Relaxed point defects in ZnSiN2 (Pna21)

Each is one defect in a periodic cell, named by the atoms that it adds and removes. Nearby atoms may have rearranged, and its site needn't be the most stable one. Unless it was free, the lattice is the bulk crystal's, which may come from another functional.

B in place of one Si atom (BN32Si15Zn16, charge -1), loosely relaxed in r2SCAN:
64
Lattice="-5.2348 -6.2537 5.0219 5.2348 -6.2537 5.0219 -5.2348 6.2537 5.0219" pbc="T T T"
N 0.571 -2.184 2.034
N -2.054 -0.956 2.031
Si -0.364 -0.754 2.452
N -2.914 -2.504 4.248
N -0.269 -0.605 4.208
N 2.037 -5.307 4.549
N -3.306 -5.3 4.585
N -0.606 -4.095 4.551
N -3.174 0.949 4.55
B -4.866 -5.475 5.022
Si 0.366 -5.475 5.026
Si -2.304 -3.936 5.028
Si 3.043 -3.948 5.024
Zn -4.822 -2.411 5.012
Zn 0.434 -2.352 5.01
Zn -2.154 -0.789 5.017
Si -4.849 0.782 5.026
Si -2.225 2.348 5.018
Zn -4.797 3.976 5.004
N -4.95 -5.642 6.631
N 0.284 -5.636 6.764
N -2.333 -3.734 6.766
N 2.902 -3.746 6.758
N -4.946 0.618 6.762
N -2.312 2.505 6.755
N 0.559 -8.43 7.058
N -2.055 -7.21 7.062
N -4.668 -2.165 7.063
N 0.561 -2.157 7.068
N -7.296 -0.945 7.055
N -2.037 -0.944 7.072
Si -2.99 -8.609 7.533
Si 2.233 -8.598 7.534
Si -0.387 -7.036 7.539
Zn -3.113 -5.474 7.474
Zn 2.185 -5.479 7.526
Zn -5.646 -3.949 7.468
Zn -0.445 -3.895 7.526
Si -2.996 -2.335 7.541
Si -5.625 -0.781 7.537
Zn -3.05 0.78 7.533
Zn -5.679 2.353 7.533
Si -0.361 -0.738 7.582
N -2.88 -8.791 9.27
N -0.284 -6.875 9.276
N -8.136 -2.512 9.267
N -2.899 -2.499 9.277
N -5.548 -0.617 9.274
N -0.239 -0.509 9.309
N -3.174 -5.296 9.547
N -5.793 -4.077 9.543
N -0.517 -10.433 9.606
N -0.555 -4.069 9.574
Zn -2.185 -7.032 10.034
Si -4.845 -5.466 10.028
Si -2.232 -3.906 10.043
Zn -4.804 -2.346 10.038
Zn -2.118 -0.755 10.03
Zn -7.485 -0.732 10.035
N -4.942 -5.628 11.757
N -2.334 -3.747 11.781
Si -2.997 -8.599 12.555
Zn -3.094 -5.461 12.614
Zn -5.658 -3.934 12.616

B in place of one Si atom (BN32Si15Zn16, charge +1), loosely relaxed in r2SCAN:
64
Lattice="-5.2348 -6.2537 5.0219 5.2348 -6.2537 5.0219 -5.2348 6.2537 5.0219" pbc="T T T"
N 0.591 -2.192 2.046
N -2.032 -0.953 2.039
Si -0.342 -0.759 2.458
N -0.236 -0.615 4.209
N -2.9 -2.517 4.251
N 1.964 -5.366 4.54
N -3.267 -5.316 4.612
N -0.598 -4.082 4.573
N -3.173 0.941 4.551
Si 0.322 -5.496 5.042
Si 2.958 -4.057 5.017
Zn 0.444 -2.352 5.037
Zn -2.105 -0.769 5.002
Si -4.85 0.781 5.033
Si -2.195 2.326 5.011
B -4.698 -5.485 5.148
Si -2.281 -3.935 5.053
Zn -4.605 -2.105 5.103
Zn -4.682 3.691 5.13
N -4.887 -5.641 6.666
N 2.913 -3.754 6.734
N -2.303 2.491 6.745
N 0.277 -5.63 6.78
N -2.326 -3.723 6.778
N -4.963 0.614 6.763
N 0.573 -8.426 7.071
N -2.045 -7.222 7.075
N -4.664 -2.167 7.07
N -7.3 -0.949 7.06
N -2.051 -0.918 7.064
N 0.539 -2.095 7.175
Si -2.957 -8.626 7.542
Si 2.252 -8.601 7.531
Si -0.383 -7.036 7.539
Zn -3.048 -5.476 7.511
Zn 2.179 -5.485 7.536
Zn -5.638 -3.946 7.465
Zn -0.445 -3.881 7.527
Si -0.397 -0.637 7.513
Zn -3.086 0.786 7.523
Si -2.975 -2.329 7.557
Si -5.641 -0.777 7.554
Zn -5.687 2.337 7.57
N -2.825 -8.846 9.275
N -0.299 -6.863 9.277
N -8.138 -2.523 9.275
N -2.881 -2.493 9.289
N -5.579 -0.635 9.286
N -0.477 0.001 9.256
N -0.644 -10.942 9.411
N -3.145 -5.301 9.544
N -5.776 -4.077 9.513
N -0.557 -4.08 9.566
Si -4.812 -5.455 9.996
Zn -4.802 -2.347 10.038
Zn -2.189 -7.053 10.05
Si -2.229 -3.91 10.056
Zn -7.464 -0.764 10.062
Zn -2.192 -0.776 10.073
N -4.912 -5.587 11.715
N -2.321 -3.75 11.79
Zn -5.626 -3.894 12.537
Si -2.996 -8.592 12.56
Zn -3.076 -5.462 12.615

B in place of one Si atom (BN32Si15Zn16, charge +3), loosely relaxed in r2SCAN:
64
Lattice="-5.2348 -6.2537 5.0219 5.2348 -6.2537 5.0219 -5.2348 6.2537 5.0219" pbc="T T T"
N 0.551 -2.259 2.107
N -2.093 -0.996 2.072
Si -0.477 -1 2.663
N -2.914 -2.488 4.244
N -0.3 -0.675 4.346
N 2.087 -5.328 4.531
N -3.258 -5.209 4.456
N -0.574 -4.102 4.534
N -3.199 0.975 4.519
B -4.675 -5.037 4.723
Zn 0.519 -2.474 4.946
Zn -2.295 -0.74 4.95
Si 0.379 -5.489 5.008
Si -2.237 -3.878 5
Si 3.066 -3.946 5.004
Zn -4.791 -2.279 5.004
Si -4.866 0.785 5.003
Si -2.24 2.351 4.996
Zn -4.741 3.801 5.129
N -5.128 -6.152 5.562
N 0.293 -5.641 6.738
N -2.342 -3.751 6.739
N 2.957 -3.764 6.739
N -4.941 0.599 6.734
N -2.319 2.507 6.727
N -5.093 -5.829 6.792
N 0.534 -8.435 7.021
N -2.088 -7.198 7.019
N -4.664 -2.177 7.038
N -7.291 -0.962 7.034
Si -0.402 -0.861 6.986
N 0.57 -2.219 7.064
N -2.065 -0.946 7.058
Si -2.981 -8.621 7.534
Si 2.178 -8.639 7.535
Si -0.393 -7.035 7.502
Zn 2.16 -5.463 7.521
Zn -5.65 -3.861 7.505
Zn -0.447 -3.941 7.532
Si -3.006 -2.358 7.53
Si -5.62 -0.784 7.519
Zn -3.074 0.807 7.51
Zn -5.719 2.259 7.525
Zn -2.898 -5.463 7.557
N -0.307 -6.851 9.234
N -2.845 -8.799 9.261
N -8.173 -2.491 9.259
N -2.883 -2.483 9.264
N -5.546 -0.618 9.254
N -0.473 -10.324 9.492
N -3.178 -5.294 9.525
N -5.805 -4.085 9.51
N -0.569 -4.054 9.562
Zn -2.166 -7.046 10.025
Si -4.838 -5.444 9.983
Si -2.239 -3.895 10.041
Zn -4.824 -2.343 10.011
Zn -7.464 -0.73 10.001
Zn -2.348 -0.799 10.141
N -4.93 -5.626 11.729
N -2.356 -3.759 11.768
Si -2.968 -8.61 12.542
Zn -3.033 -5.505 12.487
Zn -5.684 -3.887 12.474

B in place of one Si atom (BN32Si15Zn16, atomic moments summing to 0.8 μB), loosely relaxed in r2SCAN:
64
Lattice="-5.2348 -6.2537 5.0219 5.2348 -6.2537 5.0219 -5.2348 6.2537 5.0219" pbc="T T T"
N 0.573 -2.185 2.032
N -2.055 -0.956 2.03
Si -0.372 -0.776 2.461
N -2.921 -2.512 4.246
N -0.274 -0.605 4.21
N 2.042 -5.318 4.548
N -3.176 0.95 4.549
N -3.309 -5.303 4.608
N -0.603 -4.095 4.551
B -4.86 -5.479 5.02
Si 0.365 -5.477 5.028
Si 3.023 -3.955 5.03
Si -2.292 -3.93 5.033
Zn -4.805 -2.388 5.014
Zn 0.433 -2.353 5.01
Zn -2.16 -0.782 5.013
Si -4.851 0.785 5.027
Si -2.228 2.348 5.02
Zn -4.802 3.957 5.007
N -4.943 -5.659 6.617
N 0.289 -5.635 6.765
N -2.331 -3.732 6.766
N 2.918 -3.744 6.763
N -4.945 0.619 6.762
N -2.303 2.507 6.761
N 0.556 -8.43 7.061
N -2.06 -7.202 7.061
N -4.669 -2.168 7.058
N 0.562 -2.155 7.072
N -7.297 -0.943 7.06
N -2.039 -0.94 7.073
Si -2.989 -8.607 7.536
Si 2.233 -8.6 7.53
Si -0.388 -7.031 7.538
Zn -3.1 -5.464 7.485
Zn 2.182 -5.48 7.53
Zn -5.641 -3.938 7.474
Zn -0.442 -3.896 7.527
Si -2.993 -2.334 7.543
Si -5.623 -0.779 7.537
Zn -3.056 0.781 7.527
Zn -5.681 2.348 7.535
Si -0.362 -0.735 7.557
N -2.878 -8.794 9.273
N -0.291 -6.874 9.275
N -8.149 -2.507 9.272
N -2.9 -2.499 9.278
N -5.547 -0.62 9.275
N -0.25 -0.488 9.294
N -3.178 -5.296 9.544
N -5.797 -4.075 9.535
N -0.514 -10.451 9.621
N -0.558 -4.068 9.572
Zn -2.189 -7.03 10.035
Si -4.847 -5.463 10.025
Si -2.234 -3.909 10.043
Zn -4.806 -2.349 10.034
Zn -2.129 -0.766 10.032
Zn -7.466 -0.74 10.033
N -4.941 -5.618 11.757
N -2.337 -3.752 11.783
Si -2.997 -8.596 12.559
Zn -3.085 -5.469 12.601
Zn -5.65 -3.918 12.596

B in place of one Si atom (BN32Si15Zn16, charge +2, atomic moments summing to 0.7 μB), loosely relaxed in r2SCAN:
64
Lattice="-5.2348 -6.2537 5.0219 5.2348 -6.2537 5.0219 -5.2348 6.2537 5.0219" pbc="T T T"
N 0.58 -2.139 2.026
N -2.042 -0.96 2.02
Si -0.376 -0.744 2.48
N -2.91 -2.513 4.244
N -0.282 -0.587 4.218
N 2.083 -5.309 4.55
N -0.502 -4.062 4.522
N -3.175 0.956 4.551
Si 0.415 -5.481 5.048
Zn 0.563 -2.259 4.964
Zn -2.162 -0.695 5.015
Si -4.844 0.771 5.037
Si -2.222 2.345 5.033
Si 3.013 -3.907 5.052
Si -1.95 -3.528 5.146
Zn -4.806 -2.34 5.059
Zn -4.775 3.832 5.051
B -5.039 -5.201 5.319
N -5.006 -5.542 6.74
N 0.302 -5.633 6.77
N -2.306 -3.718 6.772
N 2.904 -3.748 6.773
N -4.935 0.627 6.771
N -2.306 2.518 6.767
N -2.056 -7.174 7.036
N 0.578 -2.211 6.987
N 0.56 -8.436 7.085
N -4.665 -2.15 7.091
N -2.036 -0.955 7.07
N -7.298 -0.942 7.073
Si -0.346 -0.816 7.414
Si -2.978 -8.589 7.524
Si 2.237 -8.601 7.51
Si -0.374 -7.029 7.544
Zn -3.077 -5.475 7.49
Zn 2.193 -5.477 7.536
Si -5.624 -0.757 7.548
Zn -3.045 0.801 7.535
Zn -5.658 2.365 7.487
Zn -0.38 -3.925 7.579
Zn -5.703 -3.847 7.577
Si -3.01 -2.31 7.582
N -0.085 -0.619 9.168
N -2.842 -8.761 9.254
N -0.281 -6.876 9.281
N -8.163 -2.537 9.259
N -2.867 -2.469 9.307
N -5.568 -0.581 9.29
N -9.448 0.217 9.417
N -3.178 -5.28 9.53
N -0.562 -4.085 9.584
N -5.79 -4.043 9.576
N -0.531 -10.367 9.672
Zn -2.163 -7.004 10.041
Si -4.847 -5.435 10.011
Zn -2.103 -0.733 10.046
Si -2.235 -3.91 10.055
Zn -4.788 -2.327 10.068
Zn -7.411 -0.883 10.05
N -4.956 -5.636 11.733
N -2.341 -3.782 11.811
Si -2.996 -8.611 12.548
Zn -3.11 -5.516 12.526
Zn -5.657 -3.937 12.621
